Relaxed structures: P4/mbm Hf3Ge2(100) on Fm-3m ZrC(100)

2 cells of Hf3Ge2(100) on 5 of ZrC(100), with [001] along [01-3]; the film is strained by +5.0% and +1.0% in the plane and −1.4% along its normal. The learned potential PET-MAD placed the film on the substrate, for up to three pairs of terminations. DFT then relaxed up to 6 Å on each side of the interface, with the rest of the substrate held and the rest of the film rigid, and the same atoms of each slab alone.

The interface (25 C, 16 Ge, 24 Hf and 25 Zr atoms), relaxed in r2SCAN+rVV10:
90
Lattice="3.3272 6.6543 0 -6.6543 3.3272 0 0 0 38.4" pbc="T T F"
C -1.665 1.66 7.025
C -4.992 4.987 7.025
C -1.665 4.987 7.025
C 1.662 4.987 7.025
C -1.665 8.315 7.025
Zr -3.33 3.326 7.101
Zr -0.003 3.326 7.101
Zr -3.33 6.654 7.101
Zr -0.003 6.654 7.101
Zr 3.324 6.654 7.101
Zr -1.665 1.665 9.393
C -3.33 3.325 9.355
C -0.003 3.325 9.355
Zr -4.992 4.992 9.393
Zr -1.665 4.992 9.393
Zr 1.662 4.992 9.393
C -3.33 6.652 9.355
C -0.003 6.652 9.355
C 3.324 6.652 9.355
Zr -1.665 8.319 9.393
Zr 0 0 11.714
C -1.664 1.664 11.714
Zr -3.327 3.327 11.714
Zr 0 3.327 11.714
C -4.991 4.991 11.714
C -1.664 4.991 11.714
C 1.664 4.991 11.714
Zr -3.327 6.654 11.714
Zr 0 6.654 11.714
C -1.664 8.318 11.714
Zr -1.65 1.653 14.029
Zr -4.966 5.001 14.037
Zr -1.67 4.998 14.047
Zr 1.684 4.989 14.006
Zr -1.677 8.332 14.047
C 0.027 3.318 14.083
C -3.333 3.353 14.106
C 0.023 6.643 14.088
C 3.324 6.647 14.118
C -3.338 6.651 14.131
Zr 0.047 3.276 16.275
Zr 0.017 6.704 16.285
C -1.66 8.303 16.329
C -1.691 1.688 16.382
Zr -3.347 3.35 16.351
C -1.608 5.002 16.433
Zr -3.28 9.95 16.399
Zr -3.256 6.654 16.472
C -4.999 4.985 16.635
C 1.676 5 16.908
Hf -1.846 1.747 18.52
Hf -0.807 4.853 18.481
Hf -5.347 5.121 18.919
Ge -4.542 2.556 19.163
Hf 2.369 5.395 19.18
Ge -2.907 6.282 19.382
Hf -0.588 7.04 20.705
Hf -2.518 3.777 20.75
Ge -1.073 1.034 20.935
Ge 0.443 4.251 20.855
Hf -5.406 3.146 21.844
Hf -3.826 6.498 21.894
Ge -2.978 1.935 22.817
Ge -1.323 5.296 22.798
Hf 1.5 5.936 23.038
Hf -0.186 2.62 23.076
Hf -3.518 4.291 24.187
Hf -1.854 7.618 24.187
Ge -6.326 3.613 24.472
Ge -4.662 6.94 24.472
Hf -2.115 1.507 25.391
Hf -0.452 4.834 25.391
Ge -4.564 2.735 26.312
Ge -2.9 6.062 26.312
Hf 0.944 2.058 26.596
Hf 2.607 5.386 26.596
Hf -2.383 3.722 27.741
Hf -0.719 7.049 27.741
Ge -1.247 1.074 27.988
Ge 0.416 4.401 27.988
Hf -5.45 3.176 28.828
Hf -3.787 6.503 28.828
Ge -2.986 1.941 29.946
Ge -1.323 5.268 29.946
Hf -0.104 2.58 30.082
Hf 1.56 5.907 30.082
Hf -3.704 4.379 31.003
Hf -2.04 7.706 31.003
Ge -6.25 3.573 31.433
Ge -4.586 6.9 31.433

The strained slab of P4/mbm Hf3Ge2(100) alone (16 Ge and 24 Hf atoms), relaxed in r2SCAN+rVV10:
40
Lattice="3.3272 6.6543 0 -6.6543 3.3272 0 0 0 25.92" pbc="T T F"
Hf -2.14 1.32 6.468
Hf -0.258 5.087 6.467
Ge -4.517 2.787 7.235
Ge -2.856 6.108 7.235
Hf -3.925 8.726 7.522
Hf -5.591 5.399 7.562
Hf -2.288 3.748 8.585
Hf -0.657 7.092 8.664
Ge -1.149 1.087 8.934
Ge 0.523 4.433 8.934
Hf -5.361 3.229 9.859
Hf -3.716 6.518 9.859
Ge -2.928 2.003 10.778
Ge -1.275 5.308 10.778
Hf -0.091 2.649 11.042
Hf 1.56 5.983 11.074
Hf -3.437 4.324 12.173
Hf -1.774 7.651 12.173
Ge -6.245 3.646 12.459
Ge -4.581 6.974 12.459
Hf -2.034 1.54 13.377
Hf -0.371 4.867 13.377
Ge -4.483 2.768 14.299
Ge -2.819 6.096 14.299
Hf 1.025 2.092 14.583
Hf 2.688 5.419 14.583
Hf -2.302 3.755 15.728
Hf -0.638 7.082 15.728
Ge -1.167 1.107 15.975
Ge 0.497 4.434 15.975
Hf -5.37 3.209 16.815
Hf -3.706 6.537 16.815
Ge -2.905 1.975 17.933
Ge -1.242 5.302 17.933
Hf -0.023 2.614 18.069
Hf 1.641 5.941 18.069
Hf -3.623 4.412 18.99
Hf -1.959 7.74 18.99
Ge -6.169 3.607 19.42
Ge -4.505 6.934 19.42

The interface (25 C, 16 Ge, 24 Hf and 25 Zr atoms), relaxed in r2SCAN+rVV10:
90
Lattice="3.3272 6.6543 0 -6.6543 3.3272 0 0 0 38.4" pbc="T T F"
C -1.665 1.66 7.099
C -4.992 4.987 7.099
C -1.665 4.987 7.099
C 1.662 4.987 7.099
C -1.665 8.315 7.099
Zr -3.33 3.326 7.175
Zr -0.003 3.326 7.175
Zr -3.33 6.654 7.175
Zr -0.003 6.654 7.175
Zr 3.324 6.654 7.175
C -3.33 3.325 9.429
C -0.003 3.325 9.429
C -3.33 6.652 9.429
C -0.003 6.652 9.429
C 3.324 6.652 9.429
Zr -1.665 1.665 9.467
Zr -4.992 4.992 9.467
Zr -1.665 4.992 9.467
Zr 1.662 4.992 9.467
Zr -1.665 8.319 9.467
Zr 0 0 11.788
C -1.664 1.664 11.788
Zr -3.327 3.327 11.788
Zr 0 3.327 11.788
C -4.991 4.991 11.788
C -1.664 4.991 11.788
C 1.664 4.991 11.788
Zr -3.327 6.654 11.788
Zr 0 6.654 11.788
C -1.664 8.318 11.788
Zr -1.641 1.67 14.113
C -0.001 3.326 14.14
Zr -4.991 4.998 14.111
Zr -1.676 4.988 14.101
Zr 1.674 4.981 14.121
C -0.008 6.643 14.13
Zr -1.679 8.316 14.098
C -6.64 3.322 14.203
C -3.335 3.326 14.165
C -3.321 6.668 14.218
Zr -0.01 6.628 16.291
C -1.659 1.627 16.446
Zr -3.344 3.334 16.356
Zr 0.033 3.312 16.39
Zr -6.621 3.355 16.482
C -4.983 5.038 16.494
C 1.643 5.021 16.478
Zr -3.348 6.649 16.503
C -1.717 4.951 16.56
C -1.6 8.319 16.7
Ge -1.276 1.779 18.447
Ge 0.971 5.151 18.437
Hf -1.778 4.6 18.755
Hf -0.82 8.032 18.81
Hf 1.052 2.776 19.754
Ge -4.248 3.678 20.035
Hf 2.925 6.199 19.952
Ge -2.744 6.782 20.072
Hf -1.918 2.287 21.029
Hf -0.156 5.711 21.02
Ge 0.543 1.113 21.972
Ge 2.196 4.407 21.95
Hf -3.295 5.099 22.243
Hf -1.634 8.448 22.192
Hf 0.026 3.446 23.343
Hf 1.676 6.766 23.341
Ge -2.783 2.766 23.616
Ge -1.119 6.093 23.616
Hf -5.227 3.987 24.535
Hf -3.564 7.314 24.535
Ge -1.021 1.888 25.456
Ge 0.643 5.216 25.456
Hf -2.168 4.539 25.74
Hf -0.504 7.866 25.74
Hf 1.168 2.872 26.81
Hf 2.832 6.199 26.81
Ge -4.346 3.547 27.104
Ge -2.682 6.874 27.104
Hf -1.906 2.326 28.039
Hf -0.242 5.653 28.039
Ge 0.523 1.115 28.939
Ge 2.186 4.442 28.939
Hf -3.312 5.11 29.231
Hf -1.649 8.437 29.231
Hf 0.004 3.451 30.314
Hf 1.668 6.778 30.314
Ge -2.762 2.756 30.655
Ge -1.099 6.083 30.655
Hf -5.199 3.971 31.402
Hf -3.536 7.299 31.402

The strained slab of P4/mbm Hf3Ge2(100) alone (16 Ge and 24 Hf atoms), relaxed in r2SCAN+rVV10:
40
Lattice="3.3272 6.6543 0 -6.6543 3.3272 0 0 0 25.92" pbc="T T F"
Ge -1.016 1.884 6.471
Ge 0.648 5.211 6.471
Hf -1.887 4.399 6.897
Hf -0.223 7.726 6.896
Hf 1.136 2.888 7.807
Hf 2.799 6.215 7.807
Ge -4.298 3.525 7.932
Ge -2.634 6.852 7.932
Hf -1.874 2.313 9.09
Hf -0.21 5.641 9.09
Ge -6.079 4.416 9.94
Ge -4.416 7.743 9.94
Hf -3.271 5.091 10.154
Hf -1.607 8.418 10.154
Hf 0.069 3.422 11.36
Hf 1.733 6.749 11.36
Ge -2.778 2.765 11.626
Ge -1.114 6.092 11.626
Hf -5.222 3.986 12.545
Hf -3.558 7.313 12.545
Ge -1.016 1.887 13.466
Ge 0.648 5.214 13.466
Hf -2.163 4.538 13.75
Hf -0.499 7.865 13.75
Hf 1.173 2.871 14.82
Hf 2.837 6.198 14.82
Ge -4.34 3.546 15.114
Ge -2.677 6.873 15.114
Hf -1.901 2.325 16.049
Hf -0.237 5.652 16.049
Ge 0.528 1.114 16.949
Ge 2.192 4.441 16.949
Hf -3.307 5.109 17.241
Hf -1.643 8.436 17.241
Hf 0.009 3.45 18.324
Hf 1.673 6.777 18.324
Ge -2.757 2.754 18.665
Ge -1.093 6.081 18.665
Hf -5.194 3.97 19.413
Hf -3.53 7.297 19.413
